Relaxed crystal structures

CaSb4Te7 (P-3m1), relaxed in r2SCAN+rVV10:
{"group": "P-3m1", "cell": {"a": 4.317, "c": 24.433}, "sites": [["Ca", "1a", 0, 0, 0], ["Sb", "2d", "1/3", "2/3", 0.1604], ["Sb", "2d", "1/3", "2/3", 0.4197], ["Te", "1b", 0, 0, 0.5], ["Te", "2c", 0, 0, 0.2282], ["Te", "2d", "1/3", "2/3", 0.6491], ["Te", "2d", "1/3", "2/3", 0.9218]]}

SnSb4Te7 (P-3m1), relaxed in r2SCAN+rVV10:
{"group": "P-3m1", "cell": {"a": 4.316, "c": 24.251}, "sites": [["Sn", "1a", 0, 0, 0], ["Sb", "2d", "1/3", "2/3", 0.1598], ["Sb", "2d", "1/3", "2/3", 0.419], ["Te", "1b", 0, 0, 0.5], ["Te", "2c", 0, 0, 0.2286], ["Te", "2d", "1/3", "2/3", 0.6505], ["Te", "2d", "1/3", "2/3", 0.9221]]}
